Relaxed structures from a DFT study of these cases:
- interstitial N in CuAl2 (I4/mcm)
- a neutral Al vacancy in CuAl2 (I4/mcm)
- N trapped at a vacancy of Al in CuAl2 (I4/mcm)
- a neutral Cu vacancy in CuAl2 (I4/mcm)
- N trapped at a vacancy of Cu in CuAl2 (I4/mcm)
- N migration by the interstitial mechanism in CuAl2 (I4/mcm)

They can include metastable forms, forms that only their symmetry keeps from distorting, and reference structures, such as a clean host or a free molecule. Many lattices were held, and may come from another functional. Learned potentials proposed many of the starting structures, and made any amorphous part.

A supercell (64 Al, 32 Cu and 1 N atoms), relaxed in r2SCAN:
97
Lattice="0 -11.996 0 11.996 0 0 -5.998 -5.998 9.5943" pbc="T T T"
Al 4.01 -10.986 0.011
Al 0.975 -9.925 0.02
Al 6.945 -9.942 0.013
Al 11.025 -8.068 0.019
Al 5.054 -8.05 0.012
Al 7.989 -7.007 0.008
Al 9.857 -5.139 0.049
Al 6.928 -3.97 0.018
Al 5.071 -2.026 0.021
Al 2.142 -0.858 0.05
Cu 0.011 -12.016 1.185
Cu 6.012 -11.988 1.21
Cu 3.008 -8.983 1.21
Cu 8.994 -9.008 1.207
Cu -0.009 -5.976 1.186
Cu 5.988 -6.002 1.206
Cu 2.979 -2.99 1.186
Cu 9.02 -3.009 1.185
Al 3.968 -12.952 2.399
Al 9.944 -12.942 2.404
Al 2.044 -11.027 2.399
Al 8.044 -11.04 2.402
Al -0.95 -9.949 2.392
Al 5.052 -9.944 2.418
Al 0.953 -8.045 2.393
Al 6.949 -8.047 2.416
Al 3.956 -6.952 2.401
Al 9.954 -6.966 2.397
Al 2.054 -5.053 2.405
Al 8.03 -5.041 2.397
Al -0.95 -3.95 2.405
Al 5.047 -3.95 2.392
Al 0.953 -2.047 2.405
Al 6.951 -2.047 2.393
Cu 0.001 -11.994 3.588
Cu 6.004 -11.996 3.608
Cu 3 -8.992 3.608
Cu 9.001 -8.999 3.606
Cu -0.001 -6.002 3.588
Cu 5.997 -5.994 3.605
Cu 3.001 -2.999 3.589
Cu 8.994 -3.001 3.588
Al -0.953 -14.043 4.777
Al 5.044 -14.038 4.804
Al 2.038 -12.959 4.804
Al 8.05 -12.952 4.798
Al 3.939 -11.056 4.772
Al -2.041 -11.046 4.798
Al 0.959 -9.951 4.803
Al 6.959 -9.955 4.795
Al -0.955 -8.044 4.803
Al 5.042 -8.037 4.794
Al 2.044 -6.946 4.799
Al 8.06 -6.936 4.77
Al -2.035 -5.035 4.805
Al 3.95 -5.042 4.798
Al 0.953 -3.953 4.778
Al 6.952 -3.955 4.803
Cu -2.996 -15.004 5.987
Cu 2.995 -14.988 5.987
Cu 0.009 -12 5.986
Cu 6.006 -11.975 6.01
Cu -3.018 -9 6.008
Cu 3.021 -8.99 6.01
Cu -0.008 -5.997 5.987
Cu 5.996 -6.018 6.007
Al -0.943 -15.939 7.179
Al 5.034 -15.922 7.174
Al 0.943 -14.052 7.178
Al 6.966 -14.067 7.176
Al -1.987 -13.007 7.18
Al 3.951 -12.963 7.198
Al -3.857 -11.135 7.152
Al 2.033 -11.045 7.197
Al -0.927 -9.962 7.174
Al 4.946 -10.05 7.241
Al 0.929 -8.031 7.176
Al 7.054 -7.942 7.241
Al -2.031 -6.949 7.199
Al 3.861 -6.857 7.151
Al -3.949 -5.03 7.198
Al 1.989 -4.988 7.181
Cu -2.987 -14.995 8.395
Cu 2.99 -14.995 8.393
Cu 6.001 -12.094 8.395
Cu 0.002 -12.006 8.392
Cu -2.898 -8.998 8.395
Cu 2.902 -8.995 8.394
N 6 -8.996 8.398
Cu 0.001 -5.987 8.396
Cu 5.997 -5.898 8.395
Al -4.935 -10.058 9.535
Al 4.937 -7.934 9.534
Al 3.943 -17.034 9.59
Al -3.94 -12.955 9.591
Al -2.038 -11.053 9.59
Al 2.041 -6.94 9.591

A supercell (63 Al, 32 Cu and 1 N atoms), relaxed in r2SCAN:
96
Lattice="0 -11.996 0 11.996 0 0 -5.998 -5.998 9.5943" pbc="T T T"
Al 0.964 -9.986 -0.001
Al 1.905 -6.999 0.024
Al 4 -4.906 0.026
Al 6.985 -3.965 0.002
Cu -0.004 -12.025 1.192
Cu 6.021 -11.983 1.206
Cu 2.99 -9.044 1.195
Cu 8.984 -9.022 1.199
Cu -0.18 -6.08 1.208
Cu 6.047 -5.992 1.196
N 2.888 -5.889 1.19
Cu 9.026 -2.997 1.196
Cu 3.082 -2.821 1.211
Al 1.79 -4.791 2.229
Al 3.957 -6.956 2.345
Al 3.991 -12.883 2.448
Al 9.942 -12.942 2.412
Al 2.022 -11.043 2.41
Al 8.051 -11.05 2.418
Al -1.014 -10.027 2.411
Al 5.046 -9.945 2.4
Al 6.946 -8.049 2.399
Al 9.884 -6.992 2.444
Al 8.045 -5.022 2.411
Al -0.948 -3.962 2.384
Al 0.963 -2.052 2.383
Al 7.027 -1.986 2.414
Al 0.849 -8.142 2.453
Al 5.144 -3.851 2.455
Cu 0.004 -12.023 3.601
Cu 6.015 -11.978 3.617
Cu 2.986 -8.953 3.581
Cu 8.98 -9.014 3.613
Cu 0.015 -6.015 3.578
Cu 5.957 -5.99 3.582
Cu 3.015 -3.018 3.579
Cu 9.023 -3.003 3.604
Al -0.944 -14.052 4.79
Al 5.043 -14.025 4.805
Al 2.051 -12.952 4.796
Al 8.049 -12.939 4.824
Al -2.055 -11.046 4.823
Al 3.954 -11.036 4.789
Al 0.954 -9.959 4.794
Al 6.974 -9.971 4.816
Al 5.057 -8.059 4.8
Al -0.97 -8.042 4.804
Al 8.037 -6.955 4.788
Al 2.044 -6.942 4.804
Al -2.045 -5.05 4.797
Al 3.943 -5.046 4.803
Al 0.969 -3.971 4.804
Al 6.959 -3.955 4.795
Cu -2.995 -14.99 6.001
Cu 2.994 -14.994 5.986
Cu -0.005 -12 6
Cu 5.996 -11.994 6.017
Cu -2.996 -8.991 6.017
Cu 3.01 -9.005 5.987
Cu -0.005 -5.997 5.987
Cu 6.002 -6.013 5.986
Al 5.024 -15.975 7.199
Al -0.956 -15.942 7.198
Al 6.916 -14.063 7.158
Al 0.945 -14.038 7.197
Al 3.939 -12.966 7.197
Al -2.075 -12.92 7.174
Al 2.031 -11.038 7.202
Al 5.066 -9.954 7.21
Al -0.933 -9.917 7.16
Al 6.956 -8.066 7.209
Al 0.978 -8.024 7.201
Al -2.03 -6.94 7.201
Al 3.946 -6.948 7.165
Al -3.959 -5.033 7.201
Al 2.038 -5.041 7.179
Al -4.037 -10.959 7.303
Cu 2.986 -15.01 8.386
Cu -3.01 -14.946 8.401
Cu -0.052 -11.986 8.404
Cu 5.961 -12.028 8.414
Cu -2.971 -8.965 8.416
Cu 3.011 -8.999 8.387
Cu 0.012 -5.987 8.392
Cu 5.996 -6.013 8.384
Al 3.946 -17.061 9.579
Al -2.03 -17.032 9.58
Al 0.98 -15.977 9.586
Al -0.897 -14.1 9.572
Al 5.016 -14.095 9.584
Al 2.037 -12.967 9.578
Al 3.924 -11.053 9.566
Al -0.901 -8.016 9.588
Al 5.024 -8.025 9.567
Al -3.943 -6.925 9.567
Al 2.064 -6.948 9.582

A supercell (63 Al, 32 Cu and 1 N atoms), relaxed in r2SCAN:
96
Lattice="0 -11.996 0 11.996 0 0 -5.998 -5.998 9.5943" pbc="T T T"
Al 0.955 -9.957 0.001
Al 11.047 -7.984 0.019
Al 1.837 -7.095 0.024
Al 9.988 -5.058 0.007
Al 3.942 -4.985 0.044
Al 6.973 -3.976 0.004
Cu -0.009 -11.996 1.195
Cu 6.024 -11.988 1.201
Cu 3.001 -9.083 1.206
Cu 9.025 -8.977 1.202
N 2.79 -5.985 1.193
Cu 6.03 -6.002 1.198
Cu 9.01 -3.014 1.195
Cu 3.029 -2.876 1.186
Al 1.718 -4.819 2.172
Al 3.94 -6.974 2.347
Al 9.946 -12.96 2.4
Al 3.971 -12.909 2.418
Al 2.016 -11.055 2.422
Al 8.058 -11.04 2.41
Al -1.025 -10.032 2.428
Al 5.065 -9.945 2.404
Al 6.962 -8.038 2.395
Al 9.975 -6.948 2.405
Al 8.05 -5.043 2.409
Al -0.967 -4.021 2.353
Al 5.106 -3.879 2.422
Al 0.935 -2.06 2.352
Al 7.001 -2.012 2.405
Al 0.848 -8.166 2.497
Cu 0.01 -6.026 3.504
Cu -0.006 -12.036 3.606
Cu 6.008 -11.986 3.608
Cu 3 -8.978 3.597
Cu 8.977 -8.999 3.612
Cu 5.946 -5.994 3.587
Cu 2.991 -3.03 3.565
Cu 9.009 -3.005 3.6
Al -0.941 -14.079 4.785
Al 5.023 -14.023 4.793
Al 2.047 -12.958 4.794
Al 8.043 -12.948 4.811
Al -2.065 -11.053 4.82
Al 3.954 -11.043 4.795
Al 0.946 -9.966 4.808
Al 6.971 -9.971 4.818
Al 5.053 -8.057 4.807
Al -0.97 -8.031 4.786
Al 2.027 -6.951 4.788
Al 8.044 -6.941 4.783
Al -2.03 -5.054 4.781
Al 3.929 -5.056 4.812
Al 0.964 -4.001 4.757
Al 6.949 -3.954 4.79
Cu -3.002 -14.996 5.996
Cu 2.988 -14.994 5.979
Cu -0.013 -12.013 5.998
Cu 5.99 -11.989 6.012
Cu -3.001 -8.995 6.008
Cu 3.009 -9.006 5.999
Cu -0.006 -6.002 5.973
Cu 5.995 -6.004 5.992
Al -0.956 -15.952 7.19
Al 5.043 -15.937 7.204
Al 0.946 -14.053 7.199
Al 6.93 -14.032 7.162
Al -2.091 -12.928 7.178
Al 3.956 -12.948 7.21
Al 2.029 -11.052 7.206
Al -0.942 -9.938 7.171
Al 0.965 -8.033 7.2
Al 6.957 -8.049 7.212
Al -2.039 -6.941 7.191
Al 3.941 -6.948 7.178
Al -3.958 -5.035 7.192
Al 2.032 -5.031 7.174
Al -4.04 -10.982 7.304
Al 5.066 -9.962 7.252
Cu -2.993 -14.974 8.402
Cu 3.006 -14.994 8.386
Cu -0.059 -12 8.403
Cu -2.959 -8.98 8.403
Cu 2.984 -9.004 8.386
Cu 0.01 -5.997 8.385
Cu 5.99 -5.981 8.384
Cu 5.974 -11.998 8.47
Cu -5.183 -9.725 9.425
Al -2.024 -17.053 9.574
Al 3.945 -17.04 9.581
Al 1.002 -15.976 9.586
Al -0.892 -14.112 9.579
Al 2.045 -12.95 9.582
Al -0.921 -8.023 9.587
Al 4.997 -8.006 9.574
Al -3.966 -6.932 9.571
Al 2.067 -6.948 9.583

A supercell (63 Al, 32 Cu and 1 N atoms), relaxed in r2SCAN:
96
Lattice="0 -11.996 0 11.996 0 0 -5.998 -5.998 9.5943" pbc="T T T"
Al 4.019 -10.971 0
Al 9.944 -11.039 0.007
Al 8.041 -0.946 0.01
Al 10.938 -1.944 0.073
Cu 5.999 -11.988 1.211
Cu 0.002 -11.903 1.2
Cu 3.007 -8.983 1.205
Cu 8.99 -8.996 1.206
Cu -0.008 -6.089 1.188
Cu 5.984 -6.007 1.198
N 0.023 -3.027 1.181
Cu 3.088 -2.998 1.188
Cu 8.9 -2.999 1.201
Al -1.051 -4.048 2.349
Al 1.048 -1.953 2.346
Al 3.966 -12.95 2.399
Al 2.05 -11.028 2.397
Al 7.973 -10.969 2.412
Al -0.965 -9.924 2.414
Al 5.064 -9.941 2.427
Al 0.968 -8.062 2.425
Al 6.945 -8.061 2.423
Al 4.004 -7.002 2.405
Al 9.948 -6.963 2.399
Al 2.126 -5.129 2.443
Al 8.027 -5.047 2.396
Al 5.063 -3.969 2.421
Al 6.924 -2.034 2.419
Al 9.851 -12.852 2.457
Cu -0.016 -12.014 3.585
Cu 5.991 -11.993 3.62
Cu 3.011 -9.008 3.607
Cu 8.999 -8.987 3.618
Cu 0.006 -5.972 3.581
Cu 6.011 -6.01 3.605
Cu 2.974 -3.01 3.578
Cu 9.013 -2.984 3.591
Al 5.023 -14.053 4.785
Al -0.949 -14.048 4.8
Al 2.044 -12.949 4.819
Al 8.032 -12.928 4.811
Al 3.955 -11.051 4.785
Al -2.067 -11.032 4.807
Al 0.96 -9.958 4.796
Al 5.07 -8.068 4.804
Al -0.943 -8.023 4.787
Al 2.053 -6.961 4.792
Al 8.052 -6.955 4.783
Al 3.963 -5.055 4.79
Al -2.048 -5.043 4.826
Al 0.961 -3.963 4.8
Al 6.958 -3.96 4.799
Al 7.02 -10.019 4.913
Cu -3.001 -14.973 5.996
Cu 2.992 -15.015 5.985
Cu -0.022 -11.996 5.989
Cu 5.965 -12.04 6.01
Cu -2.958 -8.967 6.009
Cu 3.016 -9.009 6.005
Cu 0.018 -5.994 5.992
Cu 6.012 -6.016 6.004
Al 5.048 -15.965 7.198
Al -0.952 -15.941 7.188
Al 0.944 -14.045 7.182
Al 6.936 -14.031 7.21
Al 3.93 -12.976 7.194
Al -2.072 -12.924 7.206
Al 2.02 -11.038 7.194
Al 5.073 -9.986 7.19
Al -0.965 -9.937 7.205
Al 6.987 -8.076 7.189
Al 0.968 -8.048 7.201
Al 3.967 -6.966 7.19
Al -2.021 -6.933 7.197
Al 2.059 -5.059 7.199
Al -3.957 -5.02 7.197
Cu -2.994 -14.968 8.393
Cu 2.987 -15.02 8.385
Cu -0.027 -12.005 8.385
Cu 5.953 -12.005 8.405
Cu -2.99 -8.958 8.405
Cu 3.033 -9.019 8.407
Cu 0.024 -5.989 8.392
Cu 6.019 -6.037 8.408
Al -4.952 -10.046 9.533
Al 0.957 -15.951 9.592
Al -5.022 -15.925 9.576
Al -0.933 -14.062 9.587
Al 5.01 -14.073 9.577
Al 1.973 -13.017 9.588
Al -3.955 -12.932 9.593
Al 3.846 -11.149 9.555
Al -2.063 -11.044 9.589
Al 0.927 -9.974 9.573
Al -0.924 -8.011 9.58
Al -3.845 -6.849 9.555

A supercell (64 Al, 31 Cu and 1 N atoms), relaxed in r2SCAN:
96
Lattice="0 -11.996 0 11.996 0 0 -5.998 -5.998 9.5943" pbc="T T T"
Al 0.946 -9.952 0.001
Al 11.051 -7.964 0.021
Al 1.835 -7.095 0.045
Al 9.99 -5.051 0.002
Al 6.974 -3.963 0.008
Al 5.051 -2.036 0
Al 3.972 -4.994 0.059
Cu -0.008 -11.996 1.2
Cu 6.019 -11.996 1.2
Cu 2.999 -9.094 1.201
Cu 9.028 -8.978 1.204
N 2.82 -6 1.202
Cu 6.052 -5.999 1.199
Cu 9.021 -3.014 1.197
Cu 2.994 -2.907 1.198
Al 3.981 -7.012 2.328
Al 1.835 -4.898 2.346
Al 9.948 -12.957 2.41
Al 3.969 -12.924 2.416
Al 2.017 -11.064 2.42
Al 8.059 -11.046 2.41
Al -1.027 -10.032 2.431
Al 5.064 -9.951 2.398
Al 6.968 -8.04 2.393
Al 9.981 -6.946 2.41
Al 8.064 -5.041 2.41
Al -0.946 -4.03 2.365
Al 5.115 -3.875 2.424
Al 0.933 -2.055 2.396
Al 7.006 -2.011 2.402
Al 0.839 -8.167 2.494
Cu 0.008 -6.032 3.531
Cu -0.006 -12.027 3.615
Cu 6.005 -11.991 3.603
Cu 2.994 -8.986 3.587
Cu 8.979 -8.997 3.611
Cu 5.957 -5.994 3.584
Cu 3.001 -3.021 3.587
Cu 9.014 -3.004 3.602
Al -0.949 -14.063 4.793
Al 5.033 -14.027 4.796
Al 8.045 -12.953 4.808
Al 2.052 -12.948 4.801
Al -2.061 -11.053 4.827
Al 3.952 -11.044 4.791
Al 0.945 -9.969 4.804
Al 6.952 -9.955 4.798
Al 5.044 -8.052 4.793
Al -0.972 -8.035 4.796
Al 2.025 -6.951 4.787
Al 8.05 -6.937 4.789
Al -2.03 -5.052 4.782
Al 3.931 -5.052 4.812
Al 0.941 -3.972 4.806
Al 6.962 -3.955 4.788
Cu -2.999 -15.001 6
Cu 2.995 -14.989 5.995
Cu -0.003 -12.006 6.009
Cu 5.993 -11.989 6.004
Cu -3.006 -8.995 6.005
Cu 2.992 -9.001 5.986
Cu -0.007 -6.005 5.987
Cu 5.993 -5.994 5.986
Al -0.958 -15.956 7.201
Al 5.045 -15.934 7.21
Al 0.952 -14.05 7.211
Al 6.936 -14.032 7.166
Al -2.056 -12.954 7.189
Al 3.965 -12.939 7.212
Al -3.978 -11.04 7.209
Al 2.039 -11.049 7.206
Al 5.034 -9.953 7.196
Al -0.945 -9.936 7.18
Al 0.961 -8.034 7.205
Al 6.937 -8.037 7.193
Al -2.047 -6.952 7.201
Al 3.941 -6.947 7.164
Al -3.955 -5.04 7.193
Al 2.042 -5.036 7.183
Cu -2.995 -14.976 8.406
Cu 3.013 -14.987 8.395
Cu -0.044 -11.997 8.41
Cu -2.997 -9.011 8.402
Cu 2.984 -8.999 8.382
Cu 0.005 -6.003 8.389
Cu 5.989 -5.972 8.381
Cu 6.003 -11.966 8.456
Al -5.157 -9.82 9.494
Al -2.034 -17.07 9.577
Al 3.944 -17.037 9.584
Al 1.013 -15.988 9.589
Al -0.882 -14.119 9.575
Al 2.067 -12.941 9.586
Al 4.964 -7.958 9.561
Al -3.972 -6.931 9.577
Al 2.064 -6.946 9.584
